Relaxed structures from a DFT study of Ga on Al's site at the 1/2⟨110⟩ edge dislocation in Al (Fm-3m)

They can include metastable forms and reference structures, such as a clean host or a free molecule. Learned potentials proposed many of the starting structures, and made any amorphous part.

The defect in the dipole's cell (Al743Ga), relaxed in PBEsol with the first 502 atoms held:
744
Lattice="44.2214 0 0 0.0733 27.8419 2.4589 0 0 9.8355" pbc="T T T"
Al 5.705 1.381 0.748
Al 17.616 1.38 0.744
Al 8.663 1.494 0.717
Al 11.652 1.538 0.703
Al 14.649 1.497 0.713
Al 35.269 0.74 0.849
Al 29.39 0.795 0.841
Al 38.201 0.826 0.834
Al 26.454 0.918 0.82
Al 41.128 0.952 0.814
Al 23.516 1.069 0.798
Al 44.054 1.094 0.795
Al 2.763 1.239 0.775
Al 20.571 1.227 0.774
Al 29.549 7.71 0.784
Al 26.724 7.805 0.781
Al 23.913 7.932 0.781
Al 43.688 7.966 0.775
Al 2.254 8.104 0.787
Al 21.132 8.079 0.795
Al 18.395 8.247 0.841
Al 4.997 8.258 0.827
Al 32.329 0.727 0.852
Al 7.69 8.405 0.917
Al 15.707 8.394 0.939
Al 10.361 8.413 1.019
Al 13.035 8.398 1.031
Al 7.086 3.719 1.524
Al 16.238 3.718 1.517
Al 10.112 3.793 1.476
Al 13.195 3.79 1.47
Al 33.798 3.027 1.644
Al 27.994 3.139 1.628
Al 30.898 3.052 1.641
Al 36.697 3.073 1.636
Al 39.597 3.172 1.621
Al 25.085 3.265 1.61
Al 42.499 3.298 1.605
Al 1.188 3.435 1.587
Al 22.164 3.411 1.589
Al 4.118 3.578 1.564
Al 19.221 3.568 1.561
Al 25.406 10.202 1.598
Al 22.637 10.352 1.61
Al 3.505 10.539 1.625
Al 19.889 10.521 1.634
Al 22.864 17.443 1.628
Al 20.097 17.596 1.641
Al 6.101 17.719 1.649
Al 17.312 17.719 1.646
Al 8.904 17.8 1.65
Al 11.71 17.828 1.65
Al 14.514 17.8 1.649
Al 6.241 10.697 1.658
Al 17.155 10.689 1.668
Al 8.977 10.79 1.696
Al 11.7 10.8 1.716
Al 14.421 10.78 1.704
Al 11.655 6.036 2.095
Al 8.524 6.027 2.199
Al 14.783 6.018 2.173
Al 5.454 5.922 2.335
Al 17.883 5.912 2.322
Al 32.364 5.342 2.441
Al 29.497 5.393 2.436
Al 35.23 5.352 2.439
Al 38.097 5.42 2.431
Al 26.625 5.492 2.425
Al 40.967 5.527 2.42
Al 23.745 5.62 2.411
Al 43.842 5.652 2.407
Al 2.512 5.784 2.388
Al 20.845 5.761 2.386
Al 24.095 12.63 2.425
Al 21.346 12.799 2.448
Al 24.37 19.717 2.442
Al 1.468 26.739 2.443
Al 22.008 26.727 2.445
Al 4.394 26.88 2.424
Al 19.069 26.879 2.423
Al 7.321 27.003 2.404
Al 16.133 27.007 2.401
Al 4.802 12.976 2.467
Al 18.598 12.964 2.473
Al 7.563 13.094 2.491
Al 10.326 13.146 2.512
Al 13.083 13.143 2.515
Al 15.841 13.085 2.497
Al 21.592 19.866 2.459
Al 4.633 19.992 2.464
Al 18.784 19.995 2.46
Al 7.463 20.091 2.46
Al 10.297 20.148 2.455
Al 13.13 20.15 2.454
Al 15.961 20.096 2.456
Al 27.911 26.417 2.5
Al 24.955 26.569 2.469
Al 42.76 26.595 2.463
Al 22.045 1.147 3.245
Al 1.297 1.166 3.244
Al 4.233 1.311 3.221
Al 19.095 1.305 3.219
Al 7.181 1.444 3.191
Al 16.135 1.446 3.186
Al 10.153 1.526 3.166
Al 13.155 1.528 3.164
Al 28.135 7.753 3.241
Al 25.316 7.866 3.239
Al 0.865 8.034 3.237
Al 22.517 8.003 3.244
Al 33.799 0.723 3.311
Al 30.859 0.752 3.307
Al 36.736 0.776 3.302
Al 27.922 0.852 3.29
Al 39.665 0.886 3.283
Al 24.986 0.992 3.268
Al 42.591 1.023 3.263
Al 3.632 8.179 3.261
Al 19.757 8.16 3.271
Al 6.349 8.34 3.325
Al 17.047 8.333 3.343
Al 22.78 15.08 3.26
Al 20.027 15.244 3.281
Al 6.145 15.385 3.292
Al 17.263 15.379 3.293
Al 8.927 15.467 3.3
Al 11.709 15.494 3.305
Al 14.488 15.464 3.302
Al 26.151 21.96 3.344
Al 23.22 22.108 3.301
Al 3.112 22.243 3.283
Al 20.329 22.245 3.282
Al 5.983 22.359 3.272
Al 8.851 22.444 3.263
Al 14.583 22.448 3.261
Al 17.453 22.364 3.269
Al 11.717 22.477 3.258
Al 9.027 8.428 3.433
Al 11.697 8.394 3.499
Al 14.37 8.41 3.452
Al 11.652 3.796 3.923
Al 2.65 3.506 4.036
Al 20.697 3.488 4.035
Al 17.735 3.647 4
Al 5.596 3.651 4.005
Al 8.59 3.769 3.958
Al 14.726 3.768 3.95
Al 32.348 3.03 4.102
Al 35.247 3.042 4.1
Al 29.447 3.089 4.094
Al 38.147 3.118 4.088
Al 26.541 3.199 4.078
Al 41.047 3.233 4.072
Al 23.627 3.337 4.059
Al 43.952 3.366 4.055
Al 26.798 10.138 4.054
Al 24.019 10.274 4.062
Al 21.261 10.434 4.079
Al 2.13 10.458 4.072
Al 4.874 10.62 4.099
Al 18.521 10.609 4.109
Al 15.787 10.747 4.146
Al 7.609 10.757 4.136
Al 24.239 17.359 4.075
Al 21.483 17.522 4.095
Al 4.702 17.663 4.107
Al 18.706 17.662 4.103
Al 7.502 17.765 4.108
Al 10.307 17.821 4.109
Al 13.113 17.821 4.108
Al 15.914 17.766 4.107
Al 24.828 24.307 4.126
Al 1.567 24.467 4.101
Al 21.895 24.46 4.102
Al 4.472 24.598 4.084
Al 18.979 24.6 4.082
Al 7.372 24.71 4.068
Al 16.072 24.715 4.065
Al 10.271 24.779 4.057
Al 13.17 24.782 4.056
Al 10.341 10.801 4.169
Al 13.059 10.794 4.173
Al 10.096 6.039 4.586
Al 13.213 6.032 4.57
Al 6.968 5.985 4.738
Al 16.353 5.978 4.715
Al 19.376 5.836 4.822
Al 3.973 5.853 4.828
Al 11.724 27.094 4.846
Al 33.797 5.339 4.899
Al 28.062 5.438 4.89
Al 30.931 5.361 4.898
Al 36.663 5.38 4.894
Al 39.532 5.47 4.885
Al 25.187 5.554 4.878
Al 42.403 5.588 4.873
Al 1.063 5.718 4.858
Al 22.299 5.689 4.859
Al 25.473 12.552 4.875
Al 22.72 12.714 4.894
Al 3.424 12.899 4.914
Al 19.973 12.884 4.919
Al 6.181 13.042 4.938
Al 17.221 13.032 4.944
Al 22.986 19.793 4.912
Al 20.191 19.933 4.919
Al 6.047 20.046 4.921
Al 17.374 20.05 4.917
Al 8.88 20.126 4.916
Al 14.546 20.129 4.914
Al 11.713 20.156 4.913
Al 26.432 26.49 4.943
Al 23.481 26.648 4.915
Al 44.226 26.667 4.911
Al 2.931 26.811 4.892
Al 20.538 26.804 4.893
Al 5.857 26.946 4.872
Al 17.601 26.947 4.871
Al 8.787 27.05 4.854
Al 14.664 27.054 4.852
Al 8.945 13.128 4.961
Al 14.462 13.121 4.967
Al 11.705 13.151 4.976
Al 29.393 26.355 4.975
Al 8.663 1.494 5.635
Al 11.652 1.538 5.621
Al 14.649 1.497 5.631
Al 26.454 0.919 5.738
Al 41.128 0.952 5.732
Al 23.516 1.069 5.716
Al 44.054 1.094 5.713
Al 2.763 1.239 5.692
Al 20.571 1.227 5.692
Al 5.705 1.381 5.666
Al 17.616 1.38 5.662
Al 29.549 7.71 5.702
Al 26.724 7.805 5.698
Al 23.913 7.932 5.698
Al 43.688 7.966 5.693
Al 2.254 8.104 5.704
Al 21.132 8.079 5.712
Al 4.997 8.258 5.745
Al 24.154 14.994 5.707
Al 21.405 15.164 5.73
Al 4.758 15.325 5.746
Al 18.647 15.317 5.747
Al 21.772 22.178 5.749
Al 4.548 22.304 5.736
Al 18.89 22.308 5.734
Al 7.418 22.407 5.726
Al 16.018 22.412 5.723
Al 10.284 22.468 5.719
Al 13.15 22.47 5.718
Al 32.329 0.727 5.77
Al 35.269 0.74 5.767
Al 29.39 0.795 5.759
Al 38.201 0.826 5.752
Al 18.395 8.247 5.759
Al 7.69 8.405 5.835
Al 7.536 15.433 5.756
Al 15.876 15.428 5.757
Al 10.318 15.488 5.762
Al 13.099 15.486 5.763
Al 24.678 22.036 5.776
Al 10.361 8.413 5.937
Al 13.035 8.397 5.948
Al 15.707 8.394 5.856
Al 7.086 3.719 6.442
Al 16.238 3.718 6.435
Al 10.112 3.792 6.393
Al 13.195 3.789 6.388
Al 27.994 3.139 6.546
Al 39.597 3.172 6.539
Al 25.085 3.265 6.528
Al 42.499 3.298 6.522
Al 1.188 3.435 6.505
Al 22.164 3.411 6.507
Al 4.118 3.578 6.481
Al 19.221 3.568 6.479
Al 25.406 10.202 6.516
Al 22.637 10.352 6.528
Al 3.505 10.539 6.543
Al 22.864 17.443 6.545
Al 20.435 24.532 6.55
Al 5.922 24.658 6.534
Al 17.525 24.662 6.532
Al 8.822 24.752 6.52
Al 11.72 24.79 6.514
Al 14.621 24.756 6.518
Al 33.798 3.027 6.561
Al 30.898 3.052 6.558
Al 36.697 3.073 6.554
Al 19.889 10.521 6.552
Al 6.241 10.697 6.576
Al 17.155 10.689 6.586
Al 8.977 10.79 6.614
Al 11.7 10.8 6.634
Al 14.421 10.78 6.622
Al 20.097 17.596 6.559
Al 6.101 17.719 6.567
Al 17.312 17.719 6.564
Al 8.904 17.8 6.567
Al 11.71 17.828 6.567
Al 14.514 17.8 6.566
Al 26.307 24.227 6.601
Al 23.359 24.385 6.572
Al 3.02 24.534 6.551
Al 11.655 6.036 7.013
Al 8.525 6.027 7.116
Al 14.782 6.018 7.09
Al 17.883 5.912 7.24
Al 38.097 5.42 7.349
Al 26.625 5.492 7.343
Al 40.967 5.527 7.338
Al 23.745 5.62 7.328
Al 43.842 5.652 7.325
Al 2.512 5.784 7.306
Al 20.845 5.761 7.304
Al 5.454 5.922 7.253
Al 24.095 12.63 7.343
Al 4.394 26.88 7.342
Al 19.069 26.879 7.341
Al 7.321 27.003 7.321
Al 16.133 27.007 7.319
Al 10.255 27.081 7.307
Al 13.195 27.084 7.307
Al 32.364 5.342 7.358
Al 29.497 5.393 7.354
Al 35.23 5.352 7.356
Al 21.346 12.799 7.365
Al 4.802 12.976 7.385
Al 18.598 12.964 7.391
Al 7.563 13.094 7.408
Al 10.326 13.146 7.43
Al 13.083 13.143 7.433
Al 15.841 13.085 7.415
Al 24.37 19.717 7.36
Al 21.592 19.866 7.376
Al 4.633 19.992 7.382
Al 18.784 19.995 7.377
Al 7.463 20.091 7.377
Al 10.297 20.148 7.373
Al 13.13 20.15 7.372
Al 15.961 20.096 7.374
Al 27.911 26.417 7.418
Al 24.955 26.569 7.387
Al 42.76 26.595 7.38
Al 1.468 26.739 7.361
Al 22.008 26.727 7.363
Al 4.233 1.311 8.139
Al 19.095 1.305 8.136
Al 7.181 1.444 8.108
Al 16.135 1.446 8.104
Al 10.153 1.526 8.083
Al 13.154 1.528 8.081
Al 33.799 0.723 8.229
Al 30.859 0.752 8.224
Al 36.736 0.776 8.219
Al 27.922 0.852 8.207
Al 39.665 0.886 8.2
Al 24.986 0.992 8.185
Al 42.591 1.023 8.18
Al 22.045 1.147 8.163
Al 1.297 1.166 8.161
Al 28.135 7.753 8.158
Al 25.316 7.866 8.156
Al 0.865 8.034 8.155
Al 22.518 8.003 8.161
Al 3.632 8.179 8.178
Al 19.757 8.159 8.188
Al 6.349 8.34 8.242
Al 22.78 15.08 8.178
Al 20.027 15.244 8.198
Al 6.145 15.385 8.21
Al 17.263 15.379 8.211
Al 8.927 15.467 8.218
Al 11.709 15.494 8.223
Al 14.488 15.464 8.22
Al 23.22 22.108 8.219
Al 3.112 22.243 8.201
Al 20.329 22.245 8.2
Al 5.983 22.359 8.19
Al 8.851 22.444 8.18
Al 14.583 22.448 8.178
Al 17.453 22.364 8.187
Al 11.717 22.477 8.176
Al 17.047 8.334 8.26
Al 26.151 21.96 8.262
Al 9.026 8.428 8.35
Al 11.697 8.394 8.416
Al 14.37 8.41 8.369
Al 11.652 3.796 8.841
Al 17.735 3.647 8.917
Al 5.597 3.651 8.922
Al 8.59 3.769 8.875
Al 14.726 3.768 8.867
Al 32.348 3.03 9.02
Al 35.247 3.042 9.017
Al 29.447 3.089 9.011
Al 38.147 3.118 9.005
Al 26.541 3.199 8.996
Al 41.047 3.233 8.989
Al 23.627 3.337 8.976
Al 43.952 3.366 8.972
Al 2.649 3.506 8.953
Al 20.697 3.488 8.953
Al 26.798 10.138 8.971
Al 24.019 10.274 8.979
Al 21.261 10.434 8.996
Al 2.13 10.458 8.99
Al 4.874 10.62 9.017
Al 18.522 10.609 9.026
Al 24.239 17.359 8.993
Al 21.483 17.522 9.012
Al 4.702 17.663 9.024
Al 18.706 17.662 9.021
Al 7.502 17.765 9.025
Al 10.307 17.821 9.026
Al 13.113 17.821 9.025
Al 15.914 17.766 9.024
Al 24.828 24.307 9.044
Al 1.567 24.467 9.018
Al 21.895 24.46 9.019
Al 4.472 24.598 9.001
Al 18.979 24.6 8.999
Al 7.372 24.71 8.985
Al 16.072 24.715 8.983
Al 10.271 24.779 8.975
Al 13.17 24.782 8.974
Al 15.787 10.747 9.063
Al 7.609 10.757 9.053
Al 10.341 10.801 9.086
Al 13.059 10.794 9.09
Al 10.095 6.039 9.503
Al 13.213 6.032 9.488
Al 16.352 5.978 9.631
Al 19.376 5.836 9.739
Al 3.973 5.853 9.745
Al 6.968 5.985 9.654
Al 33.797 5.339 9.816
Al 28.062 5.438 9.807
Al 30.931 5.361 9.815
Al 36.663 5.38 9.811
Al 39.532 5.47 9.802
Al 25.187 5.554 9.795
Al 42.403 5.588 9.79
Al 1.063 5.718 9.775
Al 22.299 5.689 9.777
Al 25.473 12.552 9.792
Al 22.72 12.714 9.812
Al 3.424 12.899 9.832
Al 19.973 12.884 9.837
Al 22.986 19.793 9.829
Al 20.191 19.933 9.836
Al 6.047 20.046 9.838
Al 17.374 20.05 9.834
Al 8.88 20.126 9.833
Al 14.546 20.129 9.831
Al 11.713 20.156 9.83
Al 23.481 26.648 9.833
Al 44.226 26.667 9.828
Al 2.931 26.811 9.81
Al 20.538 26.804 9.81
Al 5.857 26.946 9.79
Al 17.601 26.948 9.788
Al 8.787 27.05 9.771
Al 11.724 27.094 9.764
Al 14.664 27.054 9.77
Al 6.181 13.042 9.855
Al 17.221 13.032 9.861
Al 8.945 13.128 9.878
Al 14.462 13.122 9.884
Al 11.705 13.151 9.893
Al 29.393 26.355 9.893
Al 26.432 26.49 9.86
Al 24.154 14.994 10.624
Al 21.405 15.164 10.648
Al 7.418 22.407 10.643
Al 16.018 22.412 10.64
Al 10.284 22.468 10.636
Al 13.15 22.47 10.635
Al 4.758 15.325 10.664
Al 18.647 15.317 10.664
Al 7.536 15.433 10.673
Al 15.876 15.428 10.674
Al 10.318 15.488 10.68
Al 13.099 15.486 10.681
Al 24.677 22.036 10.693
Al 21.772 22.178 10.667
Al 4.548 22.304 10.654
Al 18.89 22.308 10.651
Al 17.525 24.662 11.449
Al 8.822 24.751 11.437
Al 11.72 24.79 11.431
Al 14.621 24.756 11.435
Al 26.307 24.227 11.519
Al 23.359 24.385 11.489
Al 3.02 24.534 11.468
Al 20.435 24.532 11.468
Al 5.922 24.658 11.452
Al 10.255 27.081 12.225
Al 13.195 27.084 12.224
Al 32.38 7.662 0.787
Al 35.213 7.67 0.785
Al 38.048 7.733 0.78
Al 40.876 7.837 0.775
Al 31.08 17.03 1.532
Al 33.804 17.016 1.523
Al 30.993 10.009 1.591
Al 33.796 9.986 1.591
Al 36.603 10.018 1.591
Al 28.194 10.084 1.593
Al 39.406 10.107 1.592
Al 42.198 10.234 1.595
Al 0.751 10.38 1.605
Ga 36.525 17.02 1.552
Al 28.346 17.11 1.566
Al 39.257 17.134 1.587
Al 25.611 17.272 1.602
Al 41.995 17.296 1.618
Al 0.53 17.454 1.637
Al 3.307 17.599 1.646
Al 32.461 19.417 2.202
Al 35.136 19.417 2.22
Al 29.788 19.413 2.288
Al 37.805 19.431 2.33
Al 32.406 12.327 2.394
Al 35.186 12.325 2.397
Al 29.627 12.377 2.4
Al 37.969 12.387 2.404
Al 26.855 12.482 2.409
Al 40.744 12.508 2.413
Al 43.511 12.657 2.426
Al 2.047 12.819 2.445
Al 27.102 19.546 2.39
Al 40.502 19.575 2.419
Al 43.25 19.729 2.456
Al 1.818 19.867 2.465
Al 30.879 26.31 2.529
Al 33.877 26.28 2.536
Al 36.865 26.334 2.519
Al 39.82 26.451 2.489
Al 30.964 7.68 3.244
Al 33.797 7.659 3.245
Al 36.631 7.696 3.242
Al 39.463 7.782 3.236
Al 42.285 7.899 3.233
Al 31.042 14.688 3.188
Al 33.801 14.666 3.182
Al 36.558 14.68 3.207
Al 28.282 14.769 3.21
Al 39.317 14.788 3.223
Al 25.528 14.91 3.235
Al 42.076 14.936 3.245
Al 0.611 15.098 3.266
Al 3.373 15.254 3.281
Al 41.549 21.979 3.325
Al 0.233 22.114 3.297
Al 38.567 21.847 3.406
Al 29.192 21.825 3.462
Al 32.327 21.781 3.593
Al 35.441 21.787 3.562
Al 32.394 9.991 4.05
Al 32.442 17.02 3.98
Al 35.16 17.013 3.998
Al 29.713 17.058 4.007
Al 37.894 17.069 4.036
Al 26.978 17.185 4.044
Al 29.592 10.04 4.051
Al 35.199 9.997 4.051
Al 38.005 10.059 4.051
Al 40.804 10.167 4.051
Al 43.588 10.305 4.057
Al 40.627 17.216 4.061
Al 43.372 17.376 4.088
Al 1.916 17.529 4.101
Al 39.93 24.182 4.149
Al 42.872 24.327 4.119
Al 30.81 24.04 4.213
Al 33.882 24.022 4.233
Al 27.795 24.149 4.163
Al 36.943 24.059 4.194
Al 31.124 19.405 4.694
Al 33.798 19.419 4.655
Al 36.467 19.392 4.724
Al 28.447 19.463 4.803
Al 39.148 19.496 4.839
Al 31.017 12.345 4.854
Al 33.796 12.322 4.853
Al 28.24 12.423 4.863
Al 36.578 12.353 4.862
Al 39.357 12.444 4.867
Al 42.129 12.58 4.877
Al 0.669 12.737 4.893
Al 25.743 19.634 4.881
Al 41.871 19.656 4.902
Al 0.42 19.799 4.922
Al 3.224 19.932 4.924
Al 41.291 26.522 4.934
Al 32.375 26.284 4.995
Al 35.376 26.296 4.989
Al 38.345 26.386 4.963
Al 32.42 14.67 5.64
Al 32.38 7.662 5.704
Al 35.214 7.671 5.702
Al 38.048 7.734 5.698
Al 40.876 7.838 5.693
Al 29.661 14.72 5.657
Al 35.177 14.671 5.653
Al 37.939 14.731 5.676
Al 26.903 14.833 5.681
Al 40.699 14.858 5.693
Al 43.455 15.016 5.715
Al 1.991 15.178 5.733
Al 1.674 22.18 5.749
Al 27.65 21.885 5.849
Al 40.072 21.91 5.814
Al 43.007 22.048 5.767
Al 37.02 21.798 5.937
Al 30.764 21.791 6.001
Al 33.882 21.78 6.056
Al 31.078 17.03 6.45
Al 33.797 17.015 6.442
Al 30.993 10.009 6.509
Al 33.796 9.987 6.508
Al 36.602 10.021 6.509
Al 28.194 10.084 6.511
Al 39.406 10.109 6.509
Al 42.198 10.234 6.512
Al 0.751 10.38 6.522
Al 36.523 17.032 6.466
Al 28.345 17.11 6.484
Al 39.26 17.134 6.505
Al 25.61 17.272 6.52
Al 41.997 17.296 6.536
Al 0.531 17.454 6.555
Al 3.307 17.599 6.564
Al 29.294 24.082 6.647
Al 38.442 24.112 6.629
Al 41.405 24.254 6.591
Al 0.111 24.397 6.568
Al 32.342 24.025 6.69
Al 35.423 24.028 6.676
Al 32.459 19.419 7.122
Al 35.133 19.403 7.136
Al 29.787 19.413 7.206
Al 37.804 19.423 7.242
Al 32.405 12.326 7.312
Al 35.186 12.331 7.316
Al 29.627 12.377 7.317
Al 37.968 12.392 7.324
Al 26.855 12.482 7.327
Al 40.745 12.507 7.331
Al 43.511 12.657 7.343
Al 27.101 19.546 7.308
Al 40.5 19.576 7.337
Al 2.047 12.818 7.362
Al 43.25 19.729 7.374
Al 1.818 19.867 7.383
Al 30.879 26.31 7.447
Al 36.864 26.332 7.437
Al 39.819 26.45 7.407
Al 33.878 26.279 7.453
Al 31.04 14.687 8.106
Al 33.797 14.664 8.101
Al 36.557 14.695 8.124
Al 28.28 14.768 8.127
Al 39.321 14.788 8.143
Al 30.964 7.68 8.162
Al 33.797 7.659 8.163
Al 36.631 7.696 8.159
Al 39.463 7.781 8.154
Al 42.285 7.9 8.151
Al 25.527 14.91 8.153
Al 42.077 14.934 8.164
Al 0.612 15.098 8.184
Al 3.373 15.254 8.199
Al 41.548 21.979 8.243
Al 0.232 22.114 8.216
Al 38.562 21.841 8.326
Al 29.191 21.825 8.379
Al 32.329 21.783 8.51
Al 35.443 21.783 8.472
Al 32.441 17.017 8.902
Al 35.157 17.02 8.901
Al 29.713 17.058 8.924
Al 37.889 17.074 8.939
Al 29.592 10.04 8.969
Al 32.394 9.99 8.967
Al 35.199 9.996 8.967
Al 38.006 10.058 8.968
Al 40.805 10.166 8.969
Al 43.588 10.305 8.975
Al 26.978 17.185 8.962
Al 40.625 17.212 8.982
Al 43.371 17.376 9.005
Al 1.916 17.528 9.019
Al 42.872 24.327 9.037
Al 30.809 24.04 9.131
Al 27.794 24.149 9.081
Al 36.941 24.058 9.112
Al 39.928 24.18 9.066
Al 33.885 24.022 9.151
Al 31.125 19.405 9.612
Al 33.801 19.418 9.577
Al 36.467 19.407 9.64
Al 28.448 19.463 9.72
Al 31.015 12.345 9.773
Al 33.794 12.319 9.77
Al 36.578 12.348 9.777
Al 28.24 12.423 9.781
Al 39.359 12.441 9.784
Al 42.13 12.579 9.796
Al 0.669 12.737 9.811
Al 39.145 19.49 9.759
Al 25.743 19.634 9.799
Al 41.868 19.654 9.819
Al 0.419 19.799 9.839
Al 3.224 19.931 9.842
Al 32.375 26.284 9.912
Al 35.376 26.297 9.907
Al 38.345 26.386 9.881
Al 41.291 26.521 9.851
Al 29.661 14.719 10.575
Al 32.42 14.67 10.559
Al 35.174 14.659 10.565
Al 37.94 14.72 10.588
Al 26.903 14.833 10.599
Al 40.699 14.858 10.611
Al 43.454 15.016 10.633
Al 1.991 15.178 10.651
Al 40.07 21.908 10.731
Al 43.006 22.047 10.685
Al 1.674 22.18 10.666
Al 27.651 21.884 10.766
Al 30.764 21.791 10.918
Al 37.012 21.803 10.862
Al 33.881 21.783 10.973
Al 38.443 24.114 11.546
Al 41.405 24.254 11.508
Al 0.111 24.397 11.486
Al 32.342 24.025 11.608
Al 35.421 24.031 11.596
Al 29.294 24.082 11.565
